Relaxed point defects in Ag2HgSnTe2S2 (C2)

Each is one defect in a periodic cell, named by the atoms that it adds and removes. Nearby atoms may have rearranged, and its site needn't be the most stable one. Unless it was free, the lattice is the bulk crystal's, which may come from another functional.

Sn in place of one S atom (Ag12Hg6S11Sn7Te12, charge -2), relaxed in r2SCAN+rVV10:
48
Lattice="4.2471 -9.038 5.4972 4.2471 9.038 5.4972 -5.2005 0 10.8962" pbc="T T T"
Sn 1.176 1.079 2.295
Ag 1.726 3.713 3.468
Ag 1.677 -3.242 3.778
Te -0.621 -1.777 4.688
Te 1.556 1.521 5.166
Hg 4.015 0.276 5.347
Hg 4.361 6.238 5.838
Te 2.012 -4.392 6.276
Hg 4.547 -5.669 6.484
Ag -0.074 -0.206 6.871
S -1.973 1.426 7.351
S 4.726 -1.251 7.47
S 4.89 4.409 7.509
Sn 2.823 2.953 7.932
Sn 2.817 -2.578 8.191
Sn 2.813 -8.87 8.317
S 0.94 -1.241 8.913
S 0.984 4.38 8.943
Ag -0.741 -3.152 9.1
Ag -0.938 2.824 9.073
Ag 5.986 0.048 9.26
Te -2.862 -1.532 10.051
Te 3.74 -4.242 10.24
Te 4.059 1.823 10.28
Hg 1.618 -5.981 10.851
Hg 1.875 0.339 10.949
Hg 1.315 5.953 10.948
Te -0.617 -4.451 11.588
Te -0.499 1.668 11.65
Te 6.226 -1.435 11.667
Ag -1.993 -0.513 12.416
Ag 4.26 -3.116 12.786
S 2.274 -1.503 12.839
Ag 4.323 2.889 12.848
S 2.311 4.435 12.934
Sn 0.45 -2.899 13.629
Sn 0.296 -8.764 13.722
Sn 0.363 3.274 13.755
S -1.328 4.887 14.36
S -1.489 -1.747 14.475
S 5.038 1.316 14.607
Ag 3.063 -0.268 14.819
Te 1.397 -4.447 15.668
Te 1.221 1.613 15.804
Te 3.478 -1.427 17.273
Ag 1.285 -3.039 18.1
Ag 1.698 2.856 18.333
S 2.8 1.61 20.177

Sn in place of one Te atom (Ag12Hg6S12Sn7Te11, charge -2), relaxed in r2SCAN+rVV10:
48
Lattice="4.2471 -9.038 5.4972 4.2471 9.038 5.4972 -5.2005 0 10.8962" pbc="T T T"
S 0.678 1.567 2.073
Ag 1.558 -3.057 3.729
Ag 2.049 2.697 3.774
Te -0.362 -1.201 4.514
Hg 4.021 6.126 5.54
Hg 4.28 -5.864 5.705
Te 1.998 -4.338 6.16
Te 1.918 1.586 6.333
Ag -0.23 -0.19 7.084
S 4.801 -1.402 7.305
S -2.055 1.478 7.546
S 4.907 4.433 7.46
Sn 2.989 -2.777 8.274
Sn 2.992 3.212 8.316
S 0.945 -1.492 8.883
S 1.107 4.521 9.089
Ag -0.892 2.958 9.22
S 1.164 -7.224 9.269
Ag -0.897 -3.176 9.296
Ag 5.918 -0.301 9.275
Sn 4.469 -4.46 10.062
Te -3.093 -1.562 10.209
Te 3.983 1.556 10.333
Hg 1.695 0.024 10.848
Hg 1.792 6.359 10.978
Hg 2.073 -5.455 11.157
Te 5.66 -2.111 11.387
Te -0.539 1.541 11.617
Te -0.591 -4.434 11.746
Ag -2.706 -0.091 12.517
Ag 3.685 -3.726 12.8
Ag 4.359 2.874 12.803
S 2.405 4.559 12.86
S 2.33 -1.507 13.022
Sn 6.909 0.361 13.355
Sn 0.482 3.262 13.547
Sn 0.275 -8.84 13.736
Sn 0.289 -2.686 13.689
S -1.465 4.502 14.234
S -1.66 -1.428 14.382
Ag 3.533 0.121 14.648
Te 1.344 1.656 15.645
Te 1.275 -4.379 15.655
Hg -0.992 0.279 16.288
Te 3.642 -1.367 17.113
Ag 1.55 -3.009 18.111
Ag 1.679 2.814 18.205
S 2.588 1.411 20.058

Sn in place of one Te atom (Ag12Hg6S12Sn7Te11, charge -1, atomic moments summing to 0.7 μB), loosely relaxed in r2SCAN+rVV10:
48
Lattice="4.2471 -9.038 5.4972 4.2471 9.038 5.4972 -5.2005 0 10.8962" pbc="T T T"
S 0.562 1.623 2.036
Ag 1.593 -3.1 3.695
Ag 1.932 2.739 3.747
Te -0.324 -1.279 4.591
Hg 4.205 -5.852 5.524
Hg 4.124 6.101 5.49
Te 1.944 -4.355 6.158
Te 1.911 1.587 6.283
Ag -0.204 -0.177 7.151
S 4.817 -1.409 7.329
S 4.926 4.425 7.428
S -2.032 1.494 7.501
Sn 3.029 -2.832 8.246
Sn 3.003 3.203 8.264
S 0.999 -1.546 8.87
S 1.125 4.499 9.085
Ag -0.902 2.971 9.203
Ag -0.94 -3.124 9.305
Ag 5.922 -0.348 9.331
Sn 4.511 -4.302 10.211
Te -3.043 -1.468 10.251
Te 3.99 1.559 10.286
Hg 1.681 0.061 10.793
Hg 1.764 6.305 11.006
Hg 2.131 -5.423 11.166
Te 5.859 -1.967 11.577
Te -0.56 1.56 11.608
Te -0.542 -4.477 11.698
Ag -2.745 0.037 12.607
Ag 4.316 2.838 12.776
Ag 3.682 -3.649 12.912
S 2.393 4.545 12.897
S 2.289 -1.514 12.959
Sn 6.958 0.273 13.517
Sn 0.459 3.255 13.565
Sn 0.301 -8.83 13.703
Sn 0.261 -2.695 13.652
S -1.506 4.497 14.259
S -1.68 -1.436 14.369
Ag 3.458 0.044 14.628
S 5.364 1.722 14.714
Te 1.27 -4.375 15.643
Te 1.331 1.629 15.639
Hg -0.995 0.251 16.292
Te 3.636 -1.387 17.11
Ag 1.546 -3.029 18.102
Ag 1.707 2.819 18.164
S 2.581 1.389 20.005

Sn in place of one Ag atom (Ag11Hg6S12Sn7Te12, charge +3), loosely relaxed in r2SCAN+rVV10:
48
Lattice="4.2471 -9.038 5.4972 4.2471 9.038 5.4972 -5.2005 0 10.8962" pbc="T T T"
S 0.801 1.444 1.966
Ag 1.74 -3.135 3.764
Ag 1.695 2.871 3.815
Te -0.294 -1.463 4.733
Hg 4.11 6.02 5.717
Hg 4.316 0.455 5.782
Te 1.948 -4.462 6.21
Te 1.897 1.612 6.291
Ag -0.099 -0.181 7.18
S 4.852 -1.5 7.426
S -1.953 1.501 7.404
S 4.928 4.406 7.534
Sn 2.973 -8.885 8.23
Sn 2.937 -2.783 8.181
Sn 2.89 3.275 8.274
S 0.938 -1.6 8.939
S 0.959 4.541 9.019
Ag -1.063 3.039 9.103
Ag -0.814 -3.37 9.306
Ag 5.814 -0.116 9.255
Te -2.99 -1.57 10.117
Te 3.942 -4.411 10.195
Te 3.916 1.683 10.297
Hg 1.847 -0.061 10.771
Hg 1.668 -5.809 10.928
Hg 1.622 6.24 10.914
Te -0.429 1.745 11.537
Te 6.18 -1.406 11.695
Te -0.685 -4.57 11.761
Sn -2.466 -0.006 12.371
Ag 4.173 -3.172 12.673
Ag 4.117 2.943 12.794
S 2.307 -1.468 12.911
S 2.203 4.56 12.942
Sn 0.33 -8.727 13.628
Sn 0.364 -2.747 13.551
Sn 0.356 3.296 13.842
S -1.669 -1.366 14.274
S 5.358 1.531 14.444
S -1.616 4.521 14.49
Ag 3.585 -0.223 14.688
Te 1.434 1.473 15.615
Te 1.311 -4.241 15.69
Hg -0.996 -5.672 16.116
Te 3.594 -1.414 17.208
Ag 1.515 2.633 18.126
Ag 1.582 -3.117 18.236
S 2.639 1.437 20.02

Sn in place of one Ag atom (Ag11Hg6S12Sn7Te12, charge +1), relaxed in r2SCAN+rVV10:
48
Lattice="4.2471 -9.038 5.4972 4.2471 9.038 5.4972 -5.2005 0 10.8962" pbc="T T T"
Ag 1.78 -3.081 3.668
Ag 1.64 2.816 3.763
Te -0.273 -1.316 4.598
Te 1.822 -4.301 6.201
Te 1.986 1.555 6.213
Ag -0.075 -0.187 7.159
S 4.616 -7.194 7.325
S -1.954 1.487 7.345
S 4.919 -1.537 7.497
S 4.9 4.522 7.458
Sn 2.861 -8.67 8.159
Sn 2.945 -2.754 8.211
Sn 2.962 3.253 8.203
S 0.978 -1.531 8.977
S 1.028 4.452 9.058
Ag -0.882 -3.247 9.225
Ag -0.819 2.735 9.169
Ag 5.916 -0.131 9.303
Te 3.924 -4.413 10.209
Te -2.873 -1.352 10.195
Te 3.895 1.601 10.232
Hg 1.634 -5.827 10.866
Hg 1.686 0.062 10.941
Hg 1.716 6.28 10.893
Te -0.622 -4.452 11.716
Te 6.236 -1.427 11.723
Te -0.637 1.524 11.713
Ag 4.317 -3.257 12.705
Ag 4.125 2.927 12.672
S 2.437 -1.549 12.899
S 2.195 4.545 12.901
Sn -2.875 -0.068 12.981
Sn 0.342 -8.73 13.653
Sn 0.578 -2.881 13.661
Sn 0.311 3.262 13.731
S 5.15 1.526 14.465
S -1.632 4.496 14.476
S -1.303 -1.681 14.577
Ag 3.377 -0.255 14.799
Te 1.384 1.578 15.648
Te 1.426 -4.557 15.68
Hg -1.119 -5.546 16.12
Hg -0.922 6.217 16.378
Hg -0.868 0.189 16.49
Te 3.627 -1.481 17.249
Ag 1.563 -3.232 18.111
Ag 1.555 2.832 18.107
S 2.631 1.508 19.928

Sn in place of one Ag atom (Ag11Hg6S12Sn7Te12, charge +2, atomic moments summing to 0.7 μB), relaxed in r2SCAN+rVV10:
48
Lattice="4.2471 -9.038 5.4972 4.2471 9.038 5.4972 -5.2005 0 10.8962" pbc="T T T"
S 0.528 1.684 1.878
Ag 1.755 -3.091 3.716
Ag 1.671 2.815 3.803
Te -0.279 -1.365 4.652
Hg 4.24 6.155 5.574
Hg 4.319 0.284 5.663
Te 1.885 -4.372 6.21
Te 1.95 1.568 6.259
Ag -0.088 -0.191 7.174
S -1.957 1.49 7.361
S 4.896 -1.522 7.472
S 4.924 4.485 7.487
Sn 2.897 -8.767 8.184
Sn 2.946 -2.764 8.209
Sn 2.941 3.273 8.224
S 0.966 -1.556 8.969
S 1.011 4.504 9.038
Ag -0.927 2.908 9.099
Ag -0.809 -3.325 9.263
Ag 5.86 -0.11 9.285
Te -2.898 -1.458 10.13
Te 3.928 -4.427 10.202
Te 3.897 1.648 10.263
Hg 1.637 -5.822 10.887
Hg 1.73 0.037 10.882
Hg 1.676 6.271 10.907
Te -0.566 1.647 11.62
Te -0.664 -4.516 11.746
Te 6.221 -1.43 11.7
Ag 4.258 -3.228 12.682
Sn -2.683 -0.044 12.684
Ag 4.117 2.947 12.727
S 2.373 -1.532 12.885
S 2.196 4.563 12.926
Sn 0.329 -8.728 13.632
Sn 0.48 -2.831 13.618
Sn 0.329 3.28 13.781
S -1.433 -1.545 14.487
S 5.223 1.517 14.452
S -1.63 4.491 14.5
Ag 3.449 -0.253 14.732
Te 1.407 1.533 15.628
Te 1.38 -4.414 15.702
Hg -1.058 -5.627 16.153
Te 3.606 -1.451 17.223
Ag 1.512 2.722 18.12
Ag 1.584 -3.183 18.199
S 2.633 1.478 19.973

Sn in place of one Hg atom (Ag12Hg5S12Sn7Te12, charge +2), loosely relaxed in r2SCAN+rVV10:
48
Lattice="4.2471 -9.038 5.4972 4.2471 9.038 5.4972 -5.2005 0 10.8962" pbc="T T T"
S 0.624 1.556 1.929
Ag 1.696 -3.169 3.786
Ag 1.802 2.873 3.754
Te -0.299 -1.362 4.694
Te 2.04 -4.483 6.226
Te 1.937 1.6 6.213
Ag -0.073 -0.142 7.2
S 4.929 -1.479 7.431
S -1.947 1.538 7.42
S 4.848 4.542 7.476
Sn 2.863 -8.824 8.184
Sn 2.901 3.285 8.194
Sn 3.028 -2.714 8.271
S 1.023 -1.539 8.955
S 0.979 4.547 8.995
Ag -0.844 -3.211 9.242
Ag 5.923 -0.122 9.291
Ag -0.825 2.811 9.25
Te 3.969 -4.471 10.19
Te -2.876 -1.443 10.198
Te 3.902 1.611 10.175
Hg 1.649 -5.818 10.933
Hg 1.648 0.158 10.935
Hg 1.648 6.238 10.937
Te -0.664 -4.48 11.7
Te 6.186 -1.459 11.698
Te -0.605 1.596 11.718
Ag -2.634 -0.125 12.623
Ag 4.137 2.825 12.648
Ag 4.128 -3.213 12.657
S 2.275 -1.531 12.937
S 2.325 4.553 12.891
Sn 0.275 -2.718 13.604
Sn 0.441 -8.822 13.694
Sn 0.403 3.284 13.678
S -1.542 4.54 14.409
S -1.624 -1.492 14.464
S 5.247 1.528 14.467
Ag 3.365 -0.144 14.705
Te 1.269 -4.482 15.658
Te 1.368 1.612 15.676
Sn -0.95 -6.052 16.395
Hg -0.949 0.251 16.383
Hg -0.947 6.201 16.383
Te 3.599 -1.372 17.198
Ag 1.585 -3.174 18.105
Ag 1.5 2.869 18.149
S 2.677 1.548 19.969

Sn in place of one Hg atom (Ag12Hg5S12Sn7Te12, charge +1, atomic moments summing to 0.7 μB), loosely relaxed in r2SCAN+rVV10:
48
Lattice="4.2471 -9.038 5.4972 4.2471 9.038 5.4972 -5.2005 0 10.8962" pbc="T T T"
S 0.644 1.457 2.029
Ag 1.734 -3.17 3.748
Ag 1.773 2.875 3.766
Te -0.301 -1.436 4.738
Te 1.947 1.598 6.233
Te 1.931 -4.387 6.25
Ag -0.073 -0.148 7.195
S 4.889 -1.495 7.44
S -1.953 1.528 7.402
S 4.865 4.545 7.452
Sn 2.932 3.283 8.201
Sn 2.895 -8.843 8.264
Sn 2.96 -2.71 8.257
S 0.999 -1.497 9.001
S 0.998 4.525 8.977
Ag -0.854 -3.202 9.241
Ag -0.863 2.837 9.229
Ag 5.919 -0.17 9.287
Te 3.951 -4.44 10.181
Te -2.883 -1.424 10.156
Te 3.938 1.626 10.188
Hg 1.649 -5.814 10.934
Hg 1.649 0.219 10.931
Hg 1.648 6.181 10.943
Te -0.647 -4.449 11.706
Te 6.194 -1.439 11.735
Te -0.639 1.609 11.699
Ag -2.633 -0.175 12.618
Ag 4.147 -3.2 12.655
Ag 4.163 2.839 12.671
S 2.307 -1.482 12.884
S 2.301 4.525 12.915
Sn 0.405 -8.831 13.628
Sn 0.344 -2.701 13.61
Sn 0.365 3.277 13.676
S -1.567 4.539 14.432
S -1.584 -1.498 14.452
S 5.251 1.517 14.49
Ag 3.363 -0.15 14.71
Te 1.385 -4.362 15.619
Te 1.356 1.61 15.661
Sn -0.938 -6.052 16.401
Hg -0.949 0.234 16.388
Hg -0.948 6.241 16.379
Te 3.605 -1.435 17.165
Ag 1.561 -3.175 18.136
Ag 1.522 2.878 18.139
S 2.651 1.464 19.879
